Relaxed structures: Ia-3 Sc2O3(110) on I-42d SiO2(100)

1 cell of Sc2O3(110) on 2 of SiO2(100), with [1-1-1] along [011]; the film is strained by +4.9% and −0.7% in the plane and −1.4% along its normal. The learned potential PET-MAD placed the film on the substrate, for up to three pairs of terminations. DFT then relaxed up to 6 Å on each side of the interface, with the rest of the substrate held and the rest of the film rigid, and the same atoms of each slab alone.

The strained slab of Ia-3 Sc2O3(110) alone (72 O and 48 Sc atoms), relaxed in r2SCAN+rVV10:
120
Lattice="4.8856 7.2981 0 -4.8856 7.2981 0 0 0 33.6" pbc="T T F"
O 0.072 5.069 7.187
O 0.832 1.599 7.31
O 2.658 8.443 7.346
Sc 1.42 10.112 7.361
O 0.675 12.105 7.429
Sc 1.247 6.82 7.498
Sc -3.747 6.873 7.506
O 0.064 8.712 7.489
O 2.622 5.37 7.589
Sc 1.483 3.58 7.652
Sc -0.838 1.652 8.716
O -2.173 6.759 8.664
O -2.238 3.358 8.831
Sc -0.859 12.275 8.936
Sc -0.892 5.054 8.967
O -1.754 10.372 8.971
O 0.018 14.277 9.111
Sc -0.927 8.439 9.245
O 0.407 3.412 9.333
O 0.445 6.71 9.335
O 2.61 5.289 10.618
Sc -3.288 6.564 10.552
O 3.118 8.628 10.574
O 0.438 12.014 10.685
Sc 1.975 3.245 10.754
O 0.428 9.031 10.793
Sc 1.911 10.515 10.772
O -1.805 5.125 10.895
O -2.285 8.428 10.886
Sc 1.612 7.14 10.982
O 0.434 3.098 12.134
O -4.365 7.021 12.209
Sc -0.871 12.614 12.211
Sc -0.846 1.393 12.443
O 0.05 6.731 12.369
Sc -0.846 8.694 12.443
O -1.744 10.654 12.516
Sc -0.823 4.769 12.673
O 2.671 10.366 12.678
O 2.758 6.991 12.752
Sc 1.592 2.945 13.924
O 0.578 8.943 14.019
O 0.092 12.286 14.004
O -2.131 8.366 14.091
O -2.125 5.371 14.226
Sc -3.615 6.867 14.16
Sc 1.219 6.866 14.16
O 0.096 1.458 14.315
O 0.574 4.787 14.301
Sc 1.59 10.79 14.394
O 2.755 6.744 15.568
Sc -0.822 8.966 15.643
O -2.206 10.67 15.638
O -1.748 3.076 15.801
Sc -0.847 5.041 15.875
Sc -0.844 12.343 15.875
O 0.055 7.012 15.951
O -4.372 6.713 16.112
Sc 4.015 8.419 16.107
O 0.439 10.643 16.182
Sc 1.6 6.594 17.356
O -1.788 8.63 17.436
O 0.433 4.718 17.523
O -2.267 5.301 17.451
Sc 1.926 3.221 17.591
Sc 1.974 10.518 17.591
O 0.44 1.72 17.659
O 3.099 5.098 17.746
O 2.615 8.442 17.732
Sc -3.285 7.144 17.827
O 0.434 10.396 19
Sc -0.871 5.316 19.076
O 0.521 7.021 19.074
O 0.05 14.029 19.235
Sc -0.846 1.396 19.308
Sc -0.846 8.691 19.308
O -1.744 3.356 19.381
O -2.214 10.366 19.543
Sc -0.823 12.068 19.539
O -2.128 6.991 19.617
Sc 1.592 10.243 20.789
O 0.578 1.645 20.884
O 0.092 4.988 20.869
Sc -3.666 6.866 21.025
Sc 1.271 6.867 21.025
O 2.754 8.366 20.956
O 2.76 5.371 21.092
O 0.096 8.756 21.18
O 0.574 12.085 21.166
Sc 1.591 3.492 21.259
O -2.141 6.771 22.424
Sc -0.829 1.676 22.488
O -2.213 3.362 22.484
Sc -0.85 5.037 22.693
O -1.747 10.379 22.665
Sc -0.851 12.328 22.705
O 0.033 14.309 22.785
Sc -0.895 8.391 22.907
O 0.441 3.355 23.047
O 0.497 6.708 22.973
Sc -3.358 6.583 24.222
O 2.59 5.302 24.331
O 3.043 8.63 24.258
O 0.433 12.041 24.323
Sc 1.984 3.251 24.533
O -1.813 5.072 24.534
O 0.409 8.966 24.528
Sc 1.891 10.52 24.46
O -2.297 8.466 24.588
Sc 1.496 7.083 24.831
O -4.442 7.031 25.846
Sc -0.937 12.693 25.841
O 0.446 3.143 25.867
Sc 3.985 8.632 25.996
Sc -0.913 8.701 25.962
Sc -0.803 4.628 26.15
O -0.16 6.72 26.112
O -1.422 10.659 26.137
O 2.728 10.419 26.326
O 2.796 7.016 26.406

The interface (136 O, 48 Sc and 32 Si atoms), relaxed in r2SCAN+rVV10:
216
Lattice="4.8856 7.2981 0 -4.8856 7.2981 0 0 0 53.76" pbc="T T F"
O -0.798 8.055 6.98
O 4.088 8.055 6.98
O 1.067 2.741 7.655
O 1.067 10.04 7.655
Si -0.168 1.635 8.039
Si -0.168 8.933 8.039
Si 2.17 3.279 8.618
Si 2.17 10.577 8.618
O -1.26 2.753 8.768
O -1.26 10.051 8.768
O 0.542 1.015 9.416
O -3.023 4.591 9.438
O 1.863 4.591 9.438
O 0.542 8.313 9.416
O -1.142 6.358 10.095
O 3.744 6.358 10.095
Si -2.396 5.525 10.648
Si 2.489 5.525 10.648
Si -4.845 7.345 10.602
Si 0.041 7.345 10.602
O -3.594 6.47 11.138
O 1.292 6.47 11.138
O -0.528 0.913 11.843
O -1.917 4.554 11.836
O 2.968 4.554 11.836
O -0.528 8.211 11.843
O 1.221 2.737 12.542
O 1.221 10.035 12.542
Si 0 1.824 13.069
Si -2.443 3.649 13.069
Si 2.443 3.649 13.069
Si 0 9.123 13.069
O -1.221 2.737 13.596
O -1.221 10.035 13.596
O 0.527 0.912 14.29
O -2.97 4.561 14.29
O 1.916 4.561 14.29
O 0.527 8.21 14.29
O -1.221 6.386 14.985
O 3.664 6.386 14.985
Si 0 0 15.512
Si -2.443 5.474 15.512
Si 2.443 5.474 15.512
Si 0 7.298 15.512
O -3.664 6.386 16.039
O 1.221 6.386 16.039
O -0.527 0.912 16.733
O -1.916 4.561 16.733
O 2.97 4.561 16.733
O -0.527 8.21 16.733
O 1.221 2.737 17.427
O 1.221 10.035 17.427
Si 0 1.824 17.955
Si -2.443 3.649 17.955
Si 2.443 3.649 17.955
Si 0 9.123 17.955
O -1.221 2.737 18.482
O -1.221 10.035 18.482
O 0.527 0.912 19.176
O -2.97 4.561 19.176
O 1.916 4.561 19.176
O 0.527 8.21 19.176
O -1.221 6.386 19.87
O 3.664 6.386 19.87
Si 0 0 20.397
Si -2.443 5.474 20.397
Si 2.443 5.474 20.397
Si 0 7.298 20.397
O -3.66 6.393 20.939
O 1.222 6.374 20.933
O -1.883 11.689 21.453
O -0.564 0.932 21.602
O -1.911 4.497 21.577
O -0.459 8.226 21.65
O 1.153 2.721 22.489
O 1.183 10.088 22.583
Si 2.425 3.662 22.771
Si -0.054 1.736 22.917
Si -2.478 3.783 22.92
Si -0.044 9.107 22.949
O -1.265 2.749 23.436
O -1.297 10.027 23.395
O 2.024 4.939 23.689
O -3.146 5.113 23.717
O -4.298 7.823 23.886
O 0.381 8.134 24.167
Si -4.016 6.303 24.492
O -0.611 13.069 24.85
Si 2.73 5.307 25.089
O -0.525 5.84 25.2
Si 0.318 7.218 25.491
O 1.922 6.671 25.728
O -3.045 6.455 25.848
O -2.165 3.81 26.013
O 2.588 4.014 25.991
Si -1.793 5.354 26.087
O -0.38 7.938 26.751
O -1.504 5.527 27.727
Sc 2.728 6.929 27.813
O -0.794 12.729 27.767
Sc -2.033 3.343 27.948
Sc -2.222 11.155 27.906
Sc -2.011 7.583 27.989
O 1.982 8.861 28.083
O -3.066 9.26 28.198
O 1.489 5.461 28.263
O -0.53 3.359 29.357
Sc 0.492 9.304 29.385
Sc -0.031 5.458 29.504
O 3.848 7.381 29.458
O 1.623 11.174 29.485
Sc 0.129 12.733 29.502
O -3.297 6.934 29.615
O -0.66 7.547 29.588
O -1.015 10.771 29.648
Sc 0.519 1.51 29.746
O 1.555 5.554 30.943
O 1.514 8.907 31.039
Sc -1.95 3.329 31.055
Sc -2.038 7.261 31.244
O -2.887 9.211 31.207
O -1.134 5.296 31.312
Sc 2.916 7.231 31.276
Sc -2.026 11.162 31.461
O -0.667 12.856 31.484
O -0.713 1.696 31.561
Sc 0.433 5.7 32.722
O -3.434 6.993 32.817
O 1.931 10.962 32.802
O -0.734 7.576 32.889
Sc 0.807 1.776 32.957
Sc 0.759 9.073 32.957
O -0.727 10.574 33.025
O 1.448 3.852 33.098
O 1.931 7.196 33.112
Sc 0.433 12.448 33.193
O -0.733 1.898 34.366
O -0.647 5.273 34.44
Sc -2.038 6.978 34.442
O -1.117 12.861 34.6
Sc -2.014 3.603 34.675
O -2.911 8.938 34.747
Sc -2.013 10.898 34.674
Sc 2.896 7.525 34.905
O 1.504 9.226 34.909
O -3.295 5.303 34.983
Sc 0.425 2.051 36.155
O -1.075 7.306 36.235
O 1.587 3.928 36.322
O -0.589 10.649 36.25
Sc 0.103 5.427 36.391
Sc 0.052 12.726 36.391
O -1.071 3.538 36.546
O 1.593 6.923 36.458
O 4.292 7.507 36.532
Sc 0.423 8.802 36.625
O -3.298 5.55 37.8
O -3.373 8.922 37.869
Sc -1.989 10.626 37.874
O 1.97 9.219 38.032
Sc -2.012 7.25 38.107
Sc 2.872 7.253 38.106
O -1.112 12.58 38.182
Sc -2.038 3.875 38.338
O -0.654 5.581 38.343
O -0.728 8.949 38.413
Sc 0.433 12.998 39.587
O 1.931 3.664 39.667
O 1.452 6.993 39.682
Sc 0.759 1.775 39.822
O 4.151 7.576 39.755
Sc 0.807 9.074 39.823
O -0.727 3.276 39.89
O -2.954 7.196 39.977
O 1.448 11.15 39.963
Sc 0.433 5.15 40.059
O -0.733 9.196 41.231
Sc 2.848 6.978 41.308
O -0.647 12.571 41.306
Sc -2.013 3.6 41.539
O -1.117 5.563 41.466
Sc -2.014 10.901 41.54
O 1.975 8.938 41.612
O 1.591 5.303 41.848
Sc -1.99 7.525 41.77
O -3.381 9.226 41.774
Sc 0.411 9.348 42.997
O -0.576 3.335 43.097
O 3.834 7.331 43.086
Sc 0.049 5.453 43.224
O 1.596 11.237 43.186
Sc 0.115 12.723 43.203
O -3.297 6.923 43.292
Sc 0.426 1.472 43.426
O -0.584 7.497 43.36
O -1.09 10.838 43.408
O 1.619 5.616 44.646
O 1.583 8.921 44.647
Sc -1.936 3.351 44.733
O -2.874 9.182 44.872
O -1.103 5.282 45.009
Sc -1.999 7.183 45.042
Sc 2.921 7.26 45.018
O -0.617 12.865 45.149
O -0.683 1.671 45.32
Sc -2.021 11.157 45.266
Sc 0.548 5.791 46.333
O -0.603 7.577 46.4
Sc 0.892 1.783 46.479
Sc 0.769 9.031 46.473
O 1.966 10.924 46.492
O -3.526 7.011 46.56
O -0.632 10.643 46.63
Sc 0.612 12.324 46.617
O 1.205 3.804 46.673
O 1.952 7.27 46.79

The strained slab of Ia-3 Sc2O3(110) alone (72 O and 48 Sc atoms), relaxed in r2SCAN+rVV10:
120
Lattice="4.8856 7.2981 0 -4.8856 7.2981 0 0 0 33.6" pbc="T T F"
O -0.778 9.226 7.184
O -0.716 12.621 7.258
Sc 2.819 6.834 7.441
O -1.467 5.567 7.467
O 2.175 8.924 7.49
Sc -1.967 3.607 7.633
Sc -1.965 10.841 7.587
O 1.571 5.356 7.742
Sc -1.937 7.603 7.757
O -3.306 9.244 7.766
Sc 0.514 9.29 8.765
O -0.582 3.371 9.007
Sc 0.028 5.449 9.067
O 3.825 7.267 9.062
O 1.6 11.171 9.068
Sc 0.12 12.728 9.132
O -3.307 6.949 9.274
O -0.578 7.507 9.268
O -1.032 10.842 9.332
Sc 0.481 1.49 9.374
O 1.574 5.556 10.552
O 1.518 8.909 10.623
Sc -1.982 3.297 10.682
O -2.899 9.217 10.813
O -1.126 5.285 10.931
Sc -2.02 7.236 10.887
Sc 2.867 7.24 10.903
Sc -2.04 11.177 11.106
O -0.657 12.867 11.115
O -0.73 1.674 11.172
Sc 0.423 5.697 12.339
O -3.444 6.99 12.434
O 1.921 10.959 12.419
O -0.744 7.573 12.506
Sc 0.798 1.773 12.574
Sc 0.749 9.07 12.574
O -0.736 10.571 12.642
O 1.439 3.849 12.715
O 1.922 7.193 12.729
Sc 0.424 12.445 12.81
O -0.742 1.895 13.983
O -0.656 5.27 14.057
Sc -2.047 6.975 14.059
O -1.126 12.858 14.217
Sc -2.023 3.6 14.291
Sc -2.023 10.895 14.291
O -2.92 8.935 14.364
Sc 2.886 7.522 14.522
O 1.495 9.223 14.526
O -3.304 5.3 14.6
Sc 0.415 2.048 15.772
O 1.578 3.925 15.939
O -1.084 7.303 15.852
O -0.599 10.646 15.867
Sc 0.094 5.424 16.008
Sc 0.043 12.723 16.008
O 1.584 6.92 16.075
O 4.283 7.504 16.149
O -1.081 3.535 16.163
Sc 0.414 8.799 16.242
O -3.308 5.547 17.416
O -3.382 8.919 17.486
Sc -1.999 10.623 17.491
O 1.961 9.216 17.649
Sc -2.021 7.247 17.724
Sc 2.862 7.25 17.723
O -1.122 12.577 17.799
Sc -2.047 3.872 17.955
O -0.663 5.578 17.96
O -0.738 8.946 18.03
Sc 0.423 12.995 19.204
O 1.921 3.661 19.284
O 1.442 6.99 19.299
Sc 0.749 1.772 19.439
O 4.142 7.573 19.372
Sc 0.798 9.071 19.44
O -0.736 3.273 19.507
O -2.963 7.193 19.594
O 1.439 11.147 19.58
Sc 0.424 5.147 19.676
O -0.742 9.193 20.848
Sc 2.839 6.975 20.925
O -0.656 12.568 20.922
O -1.126 5.56 21.083
Sc -2.023 3.597 21.156
O 1.965 8.935 21.229
Sc -2.023 10.898 21.157
Sc -1.999 7.522 21.387
O -3.391 9.223 21.391
O 1.581 5.3 21.465
Sc 0.402 9.345 22.614
O -0.585 3.332 22.714
O 3.825 7.328 22.703
Sc 0.04 5.45 22.841
O 1.586 11.234 22.803
Sc 0.106 12.72 22.82
O -3.307 6.919 22.91
Sc 0.417 1.47 23.043
O -0.593 7.493 22.977
O -1.099 10.835 23.025
O 1.609 5.613 24.263
O 1.573 8.918 24.264
Sc -1.945 3.348 24.35
O -2.884 9.179 24.489
O -1.112 5.279 24.626
Sc 2.911 7.257 24.635
Sc -2.008 7.18 24.659
O -0.626 12.862 24.766
O -0.692 1.668 24.937
Sc -2.03 11.154 24.883
Sc 0.539 5.788 25.95
O -0.613 7.574 26.017
Sc 0.882 1.78 26.096
Sc 0.76 9.028 26.09
O 1.956 10.921 26.11
O -3.535 7.008 26.177
O -0.641 10.64 26.247
Sc 0.603 12.321 26.234
O 1.196 3.801 26.29
O 1.943 7.267 26.407
